Relaxed point defects in Hf4Zr2SiN8 (I4/mmm)

Each is one defect in a periodic cell, named by the atoms that it adds and removes. Nearby atoms may have rearranged, and its site needn't be the most stable one. Unless it was free, the lattice is the bulk crystal's, which may come from another functional.

One interstitial He atom (HeHf16N32Si4Zr8), relaxed in r2SCAN with the lattice free:
61
Lattice="6.3157 6.3157 0 -6.3157 0 -8.929 -25.2626 0 -17.858" pbc="T T T"
N -28.42 0.019 -24.568
N -25.263 3.177 -24.568
Si -25.263 0.019 -22.327
N -26.669 1.425 -22.336
N -25.263 0.019 -20.357
Hf -23.678 1.604 -20.11
Hf -20.531 4.751 -20.11
N -22.105 3.177 -19.885
Zr -22.095 0.02 -17.872
N -20.695 1.768 -17.872
Zr -18.947 3.167 -17.872
N -17.175 4.563 -17.872
N -15.789 3.177 -15.858
N -15.789 0.019 -15.639
Hf -20.525 1.597 -15.638
Hf -17.369 1.597 -15.638
Hf -14.216 1.604 -15.634
N -12.631 3.177 -15.639
Hf -17.363 4.751 -15.634
Hf -14.209 4.757 -15.638
Hf -11.053 4.757 -15.638
N -18.947 0.019 -15.405
Zr -15.789 0.019 -13.407
N -17.541 1.425 -13.407
N -14.037 1.425 -13.407
Zr -12.631 3.177 -13.407
N -14.037 4.929 -13.407
N -11.225 4.929 -13.407
N -12.631 0.019 -11.41
N -15.789 0.019 -11.176
Hf -14.209 1.597 -11.177
Hf -11.054 1.597 -11.177
Hf -7.9 1.604 -11.181
N -12.631 3.177 -11.176
Hf -11.047 4.751 -11.181
Hf -7.894 4.757 -11.177
N -9.473 3.177 -10.956
Zr -9.483 0.02 -8.943
N -10.883 1.768 -8.943
N -8.088 1.792 -8.943
Si -9.473 3.177 -8.943
Zr -6.316 3.187 -8.943
N -8.064 4.587 -8.943
N -4.568 4.587 -8.943
N -3.158 3.177 -6.929
Hf -4.731 1.604 -6.705
Hf -1.584 4.751 -6.705
N -6.316 0.019 -6.457
Si -6.316 0.019 -4.487
Zr -3.158 0.019 -4.478
N -4.91 1.425 -4.478
Zr 0 3.177 -4.478
N -1.406 4.929 -4.478
N 1.406 4.929 -4.478
N -3.158 0.019 -2.247
N 0 3.177 -2.246
Hf 1.578 4.757 -2.248
He 0 0.019 -0.014
N 1.772 1.792 -0.014
Si 3.158 3.177 -0.014
N 4.543 4.563 -0.014
